Relaxed structures: P4132 Mo3Al2C(100) on Fm-3m TaN(100)

1 cell of Mo3Al2C(100) on 5 of TaN(100), with [001] along [01-3]; the film is strained by +1.4% and +1.4% in the plane and −1.2% along its normal. The learned potential PET-MAD placed the film on the substrate, for up to three pairs of terminations. DFT then relaxed up to 6 Å on each side of the interface, with the rest of the substrate held and the rest of the film rigid, and the same atoms of each slab alone.

The interface (14 Al, 7 C, 21 Mo, 30 N and 30 Ta atoms), relaxed in r2SCAN+rVV10:
102
Lattice="3.1032 6.2063 0 -6.2063 3.1032 0 0 0 38.4" pbc="T T F"
N -3.381 3.003 7.214
N -0.277 3.003 7.214
N -3.381 6.106 7.214
N -0.277 6.106 7.214
N 2.826 6.106 7.214
Ta -1.831 1.448 7.575
Ta -4.934 4.551 7.575
Ta -1.831 4.551 7.575
Ta 1.272 4.551 7.575
Ta -1.831 7.654 7.575
Ta -3.341 3.025 9.501
Ta -0.238 3.025 9.501
Ta -3.341 6.128 9.501
Ta -0.238 6.128 9.501
Ta 2.865 6.128 9.501
N -1.789 1.476 9.752
N -4.892 4.58 9.752
N -1.789 4.58 9.752
N 1.314 4.58 9.752
N -1.789 7.683 9.752
N -3.404 3.011 11.755
N -0.301 3.011 11.755
N -3.404 6.114 11.755
N -0.301 6.114 11.755
N 2.802 6.114 11.755
Ta -1.844 1.462 11.967
Ta -4.947 4.565 11.967
Ta -1.844 4.565 11.967
Ta 1.259 4.565 11.967
Ta -1.844 7.668 11.967
Ta -0.156 6.129 13.946
Ta -3.164 3.003 13.968
Ta -0.396 2.993 13.996
Ta 2.878 5.969 13.966
Ta -3.326 6.28 13.992
N -4.867 4.565 14.114
N -1.815 4.742 14.143
N 1.172 4.486 14.212
N -1.605 7.703 14.167
N -1.731 1.318 14.297
N -3.428 2.998 16.192
N -0.092 3.098 16.196
Ta -1.779 4.374 16.241
N 2.82 6.242 16.187
Ta -4.971 4.576 16.311
Ta 1.523 4.595 16.333
N -3.313 6.018 16.255
N -0.224 6.121 16.309
Ta -1.927 7.667 16.264
Ta -1.774 1.589 16.467
N -1.869 4.535 18.288
N 1.304 4.501 18.404
N -4.732 4.604 18.359
N -1.709 7.756 18.367
Ta -0.363 2.965 18.453
Ta 2.897 6.096 18.457
N -1.945 1.478 18.632
Ta -0.362 6.16 18.672
Ta -3.163 6.112 19.032
Ta -3.3 3.126 19.111
Al 1.081 4.507 20.423
Mo -5.233 4.689 20.439
Mo -1.768 1.09 20.746
C -3.085 4.808 20.67
Al -2.634 8.244 21.077
Mo -1.222 5.723 21.289
Mo -3.176 3.143 21.919
Al -0.441 3.171 22.022
C 0.001 7.225 22.35
Mo -3.844 5.962 22.441
Al 0.291 0.832 22.877
Mo 1.026 5.387 22.968
Mo -1.699 7.517 23.594
Al -1.648 4.637 23.75
Mo -2.025 1.801 24.139
C -3.811 7.262 24.134
Al -3.957 3.871 24.506
Mo 0.544 3.133 24.664
Mo 2.752 5.93 25.294
Al -0.174 5.864 25.44
C -0.689 1.796 25.832
Mo -2.99 6.205 25.827
Al -0.94 8.172 26.219
Mo -1.69 3.656 26.345
Mo -5.076 4.583 26.936
Al 1.051 4.391 27.117
Mo -1.727 1.008 27.493
C -2.917 4.807 27.558
Al -2.871 8.283 27.891
Mo -1.153 6.037 28.047
Mo -3.391 2.978 28.619
Al -0.448 3.242 28.77
Mo -3.827 5.876 29.06
C -0.036 7.05 29.444
Al 0.297 0.876 29.617
Mo 1.227 5.35 29.719
Mo -2.01 7.649 30.306
Mo -1.984 2.049 30.518
Al -1.41 4.849 30.669
C -3.844 7.092 30.905
Mo 0.685 3.046 31.21
Al -3.902 3.876 31.226

The strained slab of P4132 Mo3Al2C(100) alone (14 Al, 7 C and 21 Mo atoms), relaxed in r2SCAN+rVV10:
42
Lattice="3.1032 6.2063 0 -6.2063 3.1032 0 0 0 24" pbc="T T F"
Al 1.039 4.468 6.464
Mo -5.08 4.707 6.6
C -3.168 4.92 6.942
Al -2.623 8.258 7.17
Mo -1.552 0.86 7.264
Mo -1.355 5.612 7.528
Mo -3.205 3.081 8.064
Al -0.443 3.134 8.138
C -0.094 7.187 8.446
Mo -3.847 5.904 8.728
Al 0.368 0.801 9.017
Mo 1.018 5.361 9.147
Mo -1.662 7.47 9.761
Al -1.645 4.558 9.914
Mo -1.995 1.747 10.288
C -3.796 7.29 10.313
Al -3.938 3.826 10.674
Mo 0.539 3.101 10.83
Mo 2.758 5.912 11.457
Al -0.189 5.837 11.61
C -0.699 1.768 12.004
Mo -3 6.177 11.999
Al -0.951 8.144 12.391
Mo -1.7 3.628 12.517
Mo -5.086 4.555 13.108
Al 1.041 4.363 13.289
Mo -1.737 0.98 13.665
C -2.927 4.779 13.73
Al -2.881 8.255 14.063
Mo -1.163 6.009 14.219
Mo -3.401 2.949 14.791
Al -0.458 3.214 14.942
Mo -3.837 5.848 15.232
C -0.046 7.022 15.616
Al 0.287 0.848 15.789
Mo 1.217 5.322 15.891
Mo -2.02 7.621 16.477
Mo -1.994 2.02 16.69
Al -1.421 4.821 16.841
C -3.854 7.063 17.077
Mo 0.675 3.018 17.382
Al -3.912 3.848 17.398

The interface (14 Al, 7 C, 21 Mo, 30 N and 30 Ta atoms), relaxed in r2SCAN+rVV10:
102
Lattice="3.1032 6.2063 0 -6.2063 3.1032 0 0 0 38.4" pbc="T T F"
N -3.381 3.003 7.119
N -0.277 3.003 7.119
N -3.381 6.106 7.119
N -0.277 6.106 7.119
N 2.826 6.106 7.119
Ta -1.831 1.448 7.48
Ta -4.934 4.551 7.48
Ta -1.831 4.551 7.48
Ta 1.272 4.551 7.48
Ta -1.831 7.654 7.48
Ta -3.341 3.025 9.406
Ta -0.238 3.025 9.406
Ta -3.341 6.128 9.406
Ta -0.238 6.128 9.406
Ta 2.865 6.128 9.406
N -1.789 1.476 9.657
N -4.892 4.58 9.657
N -1.789 4.58 9.657
N 1.314 4.58 9.657
N -1.789 7.683 9.657
N -3.404 3.011 11.661
N -0.301 3.011 11.661
N -3.404 6.114 11.661
N -0.301 6.114 11.661
N 2.802 6.114 11.661
Ta -1.844 1.462 11.872
Ta -4.947 4.565 11.872
Ta -1.844 4.565 11.872
Ta 1.259 4.565 11.872
Ta -1.844 7.668 11.872
Ta -0.273 3.131 13.834
Ta -3.343 3.258 13.857
Ta -3.308 6.037 13.888
Ta -0.128 6.156 13.919
Ta 2.739 6.162 13.932
N -1.859 1.68 13.976
N -1.777 7.744 13.992
N 1.387 4.443 14.12
N -5.067 4.611 14.098
N -1.663 4.675 14.193
Ta -1.777 1.321 16.029
N -3.344 2.913 16.076
Ta -1.802 7.673 16.132
N -0.246 3.075 16.167
Ta -4.709 4.622 16.189
Ta 1.26 4.815 16.167
N -0.369 6.143 16.181
N 2.981 6.181 16.236
N -3.405 6.285 16.214
Ta -1.966 4.571 16.333
N -1.821 1.505 18.085
N -4.963 4.611 18.243
Ta -3.21 3.115 18.343
N 1.295 4.636 18.277
N -1.759 7.756 18.325
N -1.605 4.82 18.413
Ta -0.335 3.05 18.47
Ta -3.296 6.196 18.517
Ta 2.775 6.282 18.748
Ta -0.118 6.312 18.883
Mo -4.617 4.565 20.323
Mo 1.196 4.31 20.438
Al -1.742 4.568 20.434
C 1.445 6.394 20.41
Al -2.019 8.025 20.614
Mo -0.928 2.006 21.039
Mo -0.205 6.538 21.727
C 0.939 2.762 21.823
Al -3.241 3.14 22.063
Mo -3.127 6.105 22.18
Al 2.246 5.689 22.661
Mo -0.451 4.034 22.878
C -1.377 5.866 23.4
Mo -5.267 4.574 23.461
Al -1.858 1.704 23.704
Mo -1.713 7.878 23.917
Mo -2.634 4.542 24.548
Al 1.879 3.839 24.611
C -4.456 3.476 25.073
Mo -0.079 5.797 25.09
Al -0.423 2.964 25.447
Mo 2.742 6.298 25.582
Mo -3.118 2.242 26.179
Al -2.39 6.776 26.333
Mo -4.457 4.807 26.744
C 0.997 6.605 26.767
Al -1.638 4.464 27.107
Mo 1.229 4.511 27.277
Mo -0.901 1.815 27.865
Al -2.39 8.668 28.041
Mo -0.375 6.644 28.395
C 0.989 2.841 28.495
Al -3.127 3.194 28.785
Mo -3.067 6.025 28.896
Mo -0.477 4.119 29.557
Mo -5.3 4.452 29.856
Al 1.943 5.672 29.895
C -1.302 5.908 30.261
Mo -1.604 7.874 30.509
Al -1.801 1.99 30.646
Mo -2.853 4.64 31
Al 1.631 3.498 31.308

The strained slab of P4132 Mo3Al2C(100) alone (14 Al, 7 C and 21 Mo atoms), relaxed in r2SCAN+rVV10:
42
Lattice="3.1032 6.2063 0 -6.2063 3.1032 0 0 0 24" pbc="T T F"
Mo -4.444 4.667 6.482
Al -1.703 4.675 6.606
Mo 0.935 4.381 6.771
C 1.551 6.25 6.936
Al -2.559 8.598 7.044
Mo -0.836 1.838 7.319
C 0.984 2.689 7.924
Mo -0.271 6.635 7.993
Al -3.224 3.156 8.163
Mo -3.234 6.266 8.354
Mo -0.312 3.974 9.052
Al 2.041 5.721 9.108
C -1.444 5.819 9.488
Mo -5.263 4.544 9.614
Al -1.904 1.816 9.887
Mo -1.726 7.929 10.042
Mo -2.627 4.537 10.678
Al 1.884 3.797 10.84
C -4.454 3.481 11.248
Mo -0.051 5.831 11.18
Al -0.42 2.971 11.618
Mo 2.745 6.304 11.753
Mo -3.115 2.249 12.35
Al -2.387 6.783 12.504
Mo -4.454 4.814 12.915
C 1 6.612 12.938
Al -1.635 4.47 13.278
Mo 1.233 4.518 13.448
Mo -0.898 1.821 14.035
Al -2.387 8.675 14.212
Mo -0.372 6.651 14.566
C 0.993 2.847 14.666
Al -3.123 3.201 14.956
Mo -3.064 6.032 15.067
Mo -0.473 4.126 15.728
Mo -5.297 4.459 16.027
Al 1.946 5.679 16.066
C -1.298 5.915 16.432
Mo -1.6 7.881 16.68
Al -1.798 1.997 16.817
Mo -2.85 4.647 17.171
Al 1.634 3.505 17.479

The interface (14 Al, 7 C, 21 Mo, 30 N and 30 Ta atoms), relaxed in r2SCAN+rVV10:
102
Lattice="3.1032 6.2063 0 -6.2063 3.1032 0 0 0 38.4" pbc="T T F"
N -3.381 3.003 7.163
N -0.277 3.003 7.163
N -3.381 6.106 7.163
N -0.277 6.106 7.163
N 2.826 6.106 7.163
Ta -1.831 1.448 7.524
Ta -4.934 4.551 7.524
Ta -1.831 4.551 7.524
Ta 1.272 4.551 7.524
Ta -1.831 7.654 7.524
Ta -3.341 3.025 9.45
Ta -0.238 3.025 9.45
Ta -3.341 6.128 9.45
Ta -0.238 6.128 9.45
Ta 2.865 6.128 9.45
N -1.789 1.476 9.701
N -4.892 4.58 9.701
N -1.789 4.58 9.701
N 1.314 4.58 9.701
N -1.789 7.683 9.701
N -3.404 3.011 11.705
N -0.301 3.011 11.705
N -3.404 6.114 11.705
N -0.301 6.114 11.705
N 2.802 6.114 11.705
Ta -1.844 1.462 11.916
Ta -4.947 4.565 11.916
Ta -1.844 4.565 11.916
Ta 1.259 4.565 11.916
Ta -1.844 7.668 11.916
Ta -0.242 2.84 13.929
Ta -3.342 2.941 13.895
Ta -3.22 6.124 13.928
Ta -0.445 6.098 13.923
Ta 2.888 6.241 13.937
N 1.271 4.559 14.039
N -1.936 1.331 14.133
N -1.78 4.38 14.131
N -4.723 4.577 14.136
N -1.854 7.794 14.233
N -3.489 6.1 16.142
N -0.13 6.131 16.138
Ta -1.639 1.487 16.244
N -3.352 2.976 16.186
N -0.317 3.134 16.164
Ta 1.272 4.503 16.238
Ta -1.852 4.771 16.242
N 2.836 5.957 16.2
Ta -5.052 4.53 16.273
Ta -1.802 7.512 16.384
N -1.933 1.392 18.274
N -1.799 4.423 18.309
N 1.338 4.486 18.334
Ta -0.218 2.838 18.408
Ta -3.437 3.038 18.419
N -4.766 4.676 18.42
Ta -0.438 6.096 18.378
Ta 2.903 6.217 18.438
N -1.919 7.657 18.568
Ta -3.138 5.932 19.073
Mo -1.838 1.272 20.318
Al 1.195 4.637 20.253
Mo -1.959 8.171 20.645
Al -2.695 3.813 20.948
C 0.093 0.63 21.109
Mo -0.755 5.827 21.528
Al -3.577 6.121 21.739
Mo -0.251 2.758 21.75
Mo 1.976 5.85 22.538
Al -2.914 1.894 22.669
C 0.145 4.665 22.947
Mo -4.889 3.911 22.98
Al -2.098 7.318 23.412
Mo -1.979 4.36 23.524
Mo 1.377 3.497 24.177
Al -0.946 1.802 24.313
C -3.82 4.734 24.654
Mo 0.098 6.016 24.694
Al -3.286 8.809 25.096
Mo -3.465 2.679 25.228
Mo -2.551 6.043 25.867
Al -0.872 3.705 26.002
Mo -5.108 4.756 26.399
C -0.709 7.054 26.378
Al 1.437 4.473 26.761
Mo -1.731 1.152 26.902
Mo -2.059 8.273 27.484
Al -2.765 3.784 27.676
C -0.066 0.859 28.071
Mo -0.727 5.755 28.057
Al -3.509 6.119 28.435
Mo -0.172 3.019 28.604
Mo 1.88 5.642 29.252
Al -2.807 1.924 29.413
Mo -4.796 3.895 29.487
C 0 4.63 29.876
Al -2.141 7.401 30.239
Mo -2.161 4.543 30.294
Mo 1.427 3.181 30.811
Mo 0.1 6.172 31.045
Al -0.747 1.503 31.095
C -3.853 4.658 31.28

The strained slab of P4132 Mo3Al2C(100) alone (14 Al, 7 C and 21 Mo atoms), relaxed in r2SCAN+rVV10:
42
Lattice="3.1032 6.2063 0 -6.2063 3.1032 0 0 0 25.6" pbc="T T F"
Al 0.993 4.441 7.166
Mo 1.227 7.037 7.515
Al -2.533 3.626 7.877
Mo -1.971 8.322 8.007
C 0.151 0.791 8.191
Mo -0.775 5.842 8.637
Al -3.571 6.047 8.6
Mo -0.231 2.705 8.989
Mo 1.97 5.89 9.58
Al -2.891 1.865 9.756
Mo -4.784 3.861 10.005
C 0.171 4.641 9.976
Al -2.142 7.24 10.476
Mo -1.966 4.276 10.642
Mo 1.361 3.457 11.23
Al -0.956 1.746 11.431
C -3.806 4.708 11.737
Mo 0.066 5.992 11.745
Al -3.279 8.757 12.181
Mo -3.467 2.63 12.323
Mo -2.553 6.003 12.957
Al -0.875 3.665 13.093
Mo -5.11 4.716 13.49
C -0.712 7.015 13.469
Al 1.434 4.433 13.851
Mo -1.734 1.112 13.993
Mo -2.062 8.233 14.575
Al -2.768 3.744 14.767
Mo -0.73 5.715 15.148
C -0.069 0.82 15.162
Al -3.511 6.08 15.526
Mo -0.174 2.979 15.695
Mo 1.877 5.602 16.343
Al -2.81 1.885 16.504
Mo -4.798 3.856 16.577
C -0.002 4.59 16.967
Al -2.143 7.361 17.33
Mo -2.163 4.503 17.385
Mo 1.425 3.141 17.902
Mo 0.098 6.132 18.136
Al -0.749 1.464 18.186
C -3.856 4.618 18.371
